Relaxed surfaces of MnGaAl2Ti4 (Pmmm)

Miller indices refer to the conventional cell with roughly a = 5.7 Å, b = 5.6 Å, c = 4.0 Å. A slab's termination, or an adsorbate's site, needn't be the most stable one. Unless it was free, the lattice is the bulk crystal's, which may come from another functional.

A (110) slab (6 Al, 3 Ga, 3 Mn and 12 Ti atoms, net moment 1.3 μB), relaxed in r2SCAN with the first 8 atoms held:
24
Lattice="4.0466 0 0 0 7.9584 0 0 0 24.6736" pbc="T T F"
Mn 0 0 11.33
Ti 2.023 1.965 11.329
Al 0 3.979 11.33
Ti 2.023 5.993 11.331
Ti 2.023 0.001 13.295
Al 0 1.992 13.32
Ti 2.023 3.982 13.344
Ga 0 5.971 13.32
Ti 2.023 1.924 7.408
Mn 0 3.986 7.407
Ti 2.023 6.038 7.42
Al 0 7.955 7.379
Ti 2.023 3.972 9.287
Ti 2.023 0.005 9.369
Ga 0 1.964 9.357
Al 0 5.998 9.36
Ti 2.023 2.019 15.297
Mn 0 3.987 15.324
Ti 2.023 5.938 15.308
Al 0 7.957 15.33
Ga 0 1.982 17.201
Ti 2.023 3.937 17.189
Al 0 5.983 17.245
Ti 2.023 0.046 17.272

A (021) slab (10 Al, 5 Ga, 5 Mn and 20 Ti atoms, net moment 5.9 μB), relaxed in r2SCAN:
40
Lattice="5.6247 0 0 0 9.859 0 0 0 23.9734" pbc="T T F"
Ga 2.812 3.181 7.293
Al 0 8.124 7.3
Al 2.812 8.146 7.259
Mn 0 3.198 7.372
Ti 1.385 0.783 7.47
Ti 4.24 0.783 7.47
Ti 1.397 5.689 7.481
Ti 4.228 5.689 7.481
Mn 0 6.528 9.621
Al 0 1.597 9.725
Al 2.812 1.617 9.708
Ti 1.395 4.089 9.658
Ti 4.229 4.089 9.658
Ga 2.812 6.553 9.677
Ti 1.383 9.001 9.674
Ti 4.242 9.001 9.674
Ti 1.387 7.387 11.934
Ti 4.238 7.387 11.934
Mn 0 0 11.987
Ga 2.812 0 11.987
Ti 1.387 2.472 12.04
Ti 4.238 2.472 12.04
Al 0 4.929 11.987
Al 2.812 4.929 11.987
Al 0 8.262 14.248
Ti 1.383 0.858 14.299
Ti 4.242 0.858 14.299
Ga 2.812 3.306 14.297
Ti 1.395 5.77 14.316
Ti 4.229 5.77 14.316
Al 2.812 8.242 14.265
Mn 0 3.331 14.353
Ti 1.397 4.17 16.492
Ti 4.228 4.17 16.492
Ti 1.385 9.076 16.504
Ti 4.24 9.076 16.504
Mn 0 6.661 16.601
Al 0 1.735 16.673
Al 2.812 1.713 16.715
Ga 2.812 6.678 16.68

A (010) slab (4 Al, 2 Ga, 2 Mn and 8 Ti atoms, net moment 1.5 μB), relaxed in r2SCAN with the first 8 atoms held:
16
Lattice="4.0466 0 0 0 5.6247 0 0 0 24.5348" pbc="T T F"
Mn 0 0 10.165
Ga 0 2.812 10.165
Ti 2.023 1.39 11.555
Ti 2.023 4.235 11.555
Al 0 0 12.98
Al 0 2.812 12.98
Ti 2.023 1.39 14.406
Ti 2.023 4.235 14.406
Al 0 2.812 7.441
Al 0 0 7.453
Ti 2.023 1.397 8.758
Ti 2.023 4.228 8.758
Mn 0 0 15.765
Ga 0 2.812 15.845
Ti 2.023 1.319 17.032
Ti 2.023 4.305 17.032

A (100) slab (4 Al, 2 Ga, 2 Mn and 8 Ti atoms, net moment 1.3 μB), relaxed in r2SCAN with the first 8 atoms held:
16
Lattice="4.0466 0 0 0 5.6302 0 0 0 24.5267" pbc="T T F"
Mn 0 0 10.162
Al 0 2.815 10.162
Ti 2.023 1.389 11.552
Ti 2.023 4.241 11.552
Ga 0 0 12.975
Al 0 2.815 12.975
Ti 2.023 1.389 14.397
Ti 2.023 4.241 14.397
Al 0 2.815 7.424
Ga 0 0 7.509
Ti 2.023 1.398 8.715
Ti 2.023 4.232 8.715
Mn 0 0 15.772
Al 0 2.815 15.819
Ti 2.023 1.305 17.043
Ti 2.023 4.325 17.043

A (201) slab (10 Al, 5 Ga, 5 Mn and 20 Ti atoms, net moment 5.4 μB), relaxed in r2SCAN:
40
Lattice="5.6302 0 0 0 9.8558 0 0 0 23.9647" pbc="T T F"
Al 2.815 6.68 7.246
Al 2.815 1.722 7.311
Mn 0 6.658 7.314
Ga 0 1.732 7.365
Ti 1.383 4.144 7.469
Ti 4.247 4.144 7.469
Ti 1.379 9.109 7.461
Ti 4.251 9.109 7.461
Mn 0 3.32 9.643
Ti 1.396 5.773 9.63
Ti 4.234 5.773 9.63
Ti 1.386 0.833 9.703
Ti 4.245 0.833 9.703
Al 2.815 3.301 9.683
Ga 0 8.247 9.693
Al 2.815 8.231 9.677
Mn 0 0 11.982
Al 2.815 0 11.982
Ti 1.386 2.463 11.963
Ti 4.244 2.463 11.963
Ga 0 4.928 11.982
Al 2.815 4.928 11.982
Ti 1.386 7.393 12.001
Ti 4.244 7.393 12.001
Ga 0 1.609 14.272
Al 2.815 1.625 14.287
Ti 1.396 4.083 14.335
Ti 4.234 4.083 14.335
Mn 0 6.536 14.322
Al 2.815 6.555 14.281
Ti 1.386 9.023 14.261
Ti 4.245 9.023 14.261
Ti 1.379 0.747 16.503
Ti 4.251 0.747 16.503
Ti 1.383 5.711 16.496
Ti 4.247 5.711 16.496
Ga 0 8.124 16.6
Mn 0 3.198 16.65
Al 2.815 3.176 16.719
Al 2.815 8.134 16.654

A (101) slab (16 Al, 8 Ga, 8 Mn and 32 Ti atoms, net moment 6.6 μB), relaxed in r2SCAN:
64
Lattice="5.6302 0 0 0 13.8581 0 0 0 27.8393" pbc="T T F"
Al 2.815 13.646 7.407
Mn 0 13.772 7.363
Ti 1.364 11.467 8.292
Ti 4.267 11.467 8.292
Ti 1.391 4.483 8.395
Ti 4.24 4.483 8.395
Al 2.815 2.148 8.834
Al 2.815 9.143 8.922
Ga 0 2.242 8.983
Ga 0 9.167 8.993
Ti 1.399 13.758 9.817
Ti 4.232 13.758 9.817
Ti 1.394 6.847 9.864
Ti 4.236 6.847 9.864
Mn 0 4.578 10.581
Mn 0 11.458 10.626
Al 2.815 4.575 10.679
Al 2.815 11.445 10.652
Ti 1.389 2.261 11.432
Ti 4.241 2.261 11.432
Ti 1.382 9.161 11.503
Ti 4.248 9.161 11.503
Ga 0 6.838 12.288
Al 2.815 6.847 12.311
Ga 0 13.782 12.277
Al 2.815 13.781 12.281
Ti 1.378 4.51 13.072
Ti 4.252 4.51 13.072
Ti 1.389 11.437 13.086
Ti 4.241 11.437 13.086
Mn 0 2.201 13.89
Al 2.815 2.202 13.894
Mn 0 9.134 13.949
Al 2.815 9.133 13.945
Ti 1.378 6.824 14.768
Ti 4.252 6.824 14.768
Ti 1.389 13.756 14.753
Ti 4.241 13.756 14.753
Al 2.815 4.487 15.528
Ga 0 4.496 15.551
Ga 0 11.41 15.562
Al 2.815 11.412 15.558
Ti 1.382 2.173 16.336
Ti 4.248 2.173 16.336
Ti 1.389 9.073 16.407
Ti 4.241 9.073 16.407
Al 2.815 6.76 17.161
Mn 0 13.734 17.213
Al 2.815 13.747 17.187
Mn 0 6.757 17.258
Ti 1.394 4.487 17.975
Ti 4.236 4.487 17.975
Ti 1.399 11.435 18.022
Ti 4.232 11.435 18.022
Ga 0 2.167 18.846
Al 2.815 2.191 18.917
Ga 0 9.092 18.856
Al 2.815 9.186 19.005
Ti 1.391 6.851 19.445
Ti 4.24 6.851 19.445
Ti 1.364 13.725 19.547
Ti 4.267 13.725 19.547
Al 2.815 11.547 20.432
Mn 0 11.42 20.476

A (210) slab (10 Al, 5 Ga, 5 Mn and 20 Ti atoms, net moment 0.4 μB), relaxed in r2SCAN with the first 16 atoms held:
40
Lattice="4.0466 0 0 0 12.5871 0 0 0 27.902" pbc="T T F"
Al 0 2.518 11.746
Al 0 8.812 11.746
Ti 2.023 0.622 12.352
Ti 2.023 6.901 12.382
Mn 0 5.037 13.004
Ga 0 11.33 13.004
Ti 2.023 3.173 13.626
Ti 2.023 9.452 13.656
Al 0 1.262 14.262
Al 0 7.555 14.262
Ti 2.023 5.659 14.868
Ti 2.023 11.938 14.898
Ga 0 3.78 15.52
Mn 0 10.074 15.52
Ti 2.023 8.21 16.142
Ti 2.023 1.901 16.172
Ti 2.023 9.202 7.524
Mn 0 7.496 8.131
Ti 2.023 5.63 8.694
Ti 2.023 11.945 8.813
Al 0 10.085 9.229
Al 0 3.789 9.272
Ti 2.023 1.931 9.875
Ti 2.023 8.146 9.896
Mn 0 0.01 10.461
Ga 0 6.237 10.556
Ti 2.023 10.714 11.126
Ti 2.023 4.418 11.173
Al 0 6.329 16.795
Al 0 12.573 16.794
Ti 2.023 4.416 17.377
Ti 2.023 10.613 17.452
Mn 0 2.563 17.976
Ga 0 8.819 18.012
Ti 2.023 6.952 18.635
Ti 2.023 0.645 18.687
Al 0 5.072 19.219
Al 0 11.365 19.211
Ti 2.023 3.177 19.771
Ga 0 1.332 20.288

A (120) slab (10 Al, 5 Ga, 5 Mn and 20 Ti atoms, net moment 2.4 μB), relaxed in r2SCAN with the first 16 atoms held:
40
Lattice="4.0466 0 0 0 12.5797 0 0 0 27.8929" pbc="T T F"
Al 0 1.26 11.732
Mn 0 7.55 11.732
Ti 2.023 3.141 12.385
Ti 2.023 9.414 12.352
Ga 0 5.035 12.991
Al 0 11.325 12.991
Ti 2.023 0.655 13.629
Ti 2.023 6.929 13.596
Mn 0 2.52 14.249
Al 0 8.81 14.249
Ti 2.023 4.384 14.87
Ti 2.023 10.691 14.902
Ga 0 0.005 15.508
Al 0 6.295 15.508
Ti 2.023 1.899 16.114
Ti 2.023 8.205 16.146
Ti 2.023 0.865 7.503
Ga 0 2.571 8.083
Ti 2.023 4.373 8.641
Ti 2.023 10.984 8.658
Mn 0 0.053 9.206
Al 0 6.245 9.277
Ti 2.023 1.853 9.867
Ti 2.023 8.115 9.905
Ga 0 10.054 10.381
Al 0 3.782 10.477
Ti 2.023 5.682 11.141
Ti 2.023 11.936 11.092
Al 0 3.746 16.744
Mn 0 10.052 16.76
Ti 2.023 5.634 17.426
Ti 2.023 11.983 17.405
Al 0 1.232 18.022
Ga 0 7.569 17.987
Ti 2.023 3.119 18.588
Ti 2.023 9.416 18.662
Mn 0 5.039 19.199
Al 0 11.259 19.164
Ti 2.023 6.954 19.836
Al 0 8.799 20.405
